Relaxed structures: La0.5Y0.5AlO3/SrTiO3 on LaAlO3(001)

Each layer is strained to the substrate's lattice, and an alloy is one ordered cell. In a superlattice, the layers' middles were held while the interfaces relaxed.

Bulk La0.5Y0.5AlO3, strained in its (001) plane, started from a⁻a⁻c⁻ tilts (La0.5Y0.5AlO3), relaxed in r2SCAN:
{"group": "P2/c", "cell": {"a": 5.363, "b": 5.363, "c": 7.415, "beta": 90.0}, "sites": [["Al", "2a", 0, 0, 0], ["Al", "2b", 0.5, 0.5, 0], ["La", "2e", 0, 0.4964, 0.25], ["O", "2e", 0, 0.0603, 0.75], ["O", "2f", 0.5, 0.4206, 0.75], ["O", "4g", 0.2556, 0.2452, 0.0373], ["O", "4g", 0.2559, 0.245, 0.4627], ["Y", "2f", 0.5, 0.0075, 0.25]]}

Bulk SrTiO3, strained in its (001) plane, started from a⁻a⁻c⁺ tilts (SrTiO3), relaxed in r2SCAN:
{"group": "Pnma", "cell": {"a": 5.363, "b": 8.003, "c": 5.363}, "sites": [["O", "4c", 0, 0.25, 0.0002], ["O", "8d", 0.219, 0.0001, 0.719], ["Sr", "4c", 0.0001, 0.75, 0.5], ["Ti", "4a", 0, 0, 0]]}

A superlattice of the two layers (11 Al, 5 La, 72 O, 13 Sr, 13 Ti and 6 Y atoms), relaxed in r2SCAN:
120
Lattice="5.363 0 0 0 5.363 0 0 -0.0004 46.4554" pbc="T T T"
O 3.969 1.21 0.133
O 4.216 3.864 0.245
La 2.709 5.259 1.826
O 0.277 0.142 1.867
Y 5.355 2.481 1.871
O 2.311 2.643 1.891
O 4.201 3.836 3.417
O 3.902 1.215 3.508
Al 2.694 2.684 3.737
Al 5.361 5.353 3.717
O 1.468 4.144 3.926
O 1.165 1.52 4.016
La 2.655 0.111 5.576
O 3.087 2.711 5.581
Y 0.025 2.861 5.583
O 5.063 5.201 5.576
O 1.177 1.508 7.134
O 1.45 4.133 7.222
Al 0 0 7.436
Al 2.682 2.681 7.436
O 3.913 1.23 7.65
O 4.186 3.855 7.738
O 0.302 0.157 9.295
Y 5.34 2.503 9.295
O 2.277 2.651 9.295
La 2.707 5.254 9.295
O 3.913 1.23 10.94
O 4.186 3.855 10.852
Al 0 0 11.154
Al 2.682 2.682 11.154
O 1.45 4.133 11.368
O 1.177 1.508 11.456
La 2.656 0.109 13.013
O 3.086 2.712 13.013
Y 0.023 2.86 13.013
O 5.061 5.206 13.013
O 1.163 1.522 14.568
O 1.458 4.147 14.676
Al 5.357 0.006 14.876
Al 2.683 2.683 14.876
O 3.896 1.219 15.082
O 4.189 3.852 15.183
O 0.281 0.171 16.732
Y 5.348 2.518 16.738
O 2.292 2.631 16.728
La 2.706 5.267 16.765
O 4.154 3.874 18.331
O 3.94 1.275 18.437
Al 0.008 0.012 18.593
Al 2.637 2.675 18.589
O 1.389 4.09 18.756
O 1.163 1.504 18.869
Y 5.302 2.848 20.31
Sr 2.628 0.096 20.451
O 2.997 2.735 20.478
O 5.152 5.189 20.485
O 1.055 1.621 22.124
Ti 5.323 0.04 22.404
Ti 2.698 2.727 22.404
O 1.567 4.245 22.398
O 3.767 1.088 22.534
O 4.289 3.753 22.51
O 0.084 0.047 24.425
O 2.604 2.648 24.427
Sr 0.009 2.677 24.439
Sr 2.684 5.343 24.475
Ti 0.01 0 26.438
O 4.211 1.516 26.424
Ti 2.678 2.671 26.437
O 3.857 4.19 26.397
O 1.538 1.145 26.484
O 1.165 3.834 26.454
Sr 0.002 2.676 28.445
O 2.698 2.688 28.443
Sr 2.69 5.352 28.449
O 5.35 5.357 28.443
Ti 0 0 30.451
O 3.831 1.149 30.452
O 1.15 1.532 30.451
Ti 2.682 2.681 30.451
O 4.213 3.831 30.452
O 1.532 4.213 30.451
O 0 0 32.452
Sr 2.682 0 32.452
Sr 0 2.681 32.452
O 2.681 2.681 32.452
Ti 0 0 34.452
O 1.532 1.149 34.453
O 4.213 1.532 34.452
Ti 2.682 2.681 34.452
O 1.15 3.831 34.453
O 3.831 4.213 34.452
O 0 0 36.453
Sr 2.681 0 36.453
Sr 0 2.681 36.453
O 2.682 2.681 36.453
O 1.147 1.54 38.442
Ti 2.676 2.682 38.423
O 1.537 4.214 38.444
Ti 0.001 0.001 38.489
O 3.826 1.154 38.463
O 4.208 3.829 38.467
O 0.032 0.002 40.441
Sr 2.673 0.007 40.451
O 2.642 2.67 40.463
Sr 5.361 2.687 40.457
O 4.203 1.525 42.417
Ti 2.688 2.678 42.398
O 3.829 4.21 42.39
O 1.507 1.171 42.517
O 1.163 3.847 42.502
Ti 5.344 5.354 42.53
O 2.815 2.693 44.45
Sr 2.669 5.361 44.428
Sr 0.004 2.673 44.463
O 5.237 5.32 44.463
O 1.224 1.421 46.283
O 1.477 4.157 46.306
Ti 2.647 2.651 46.355
Al 0.028 5.328 46.409
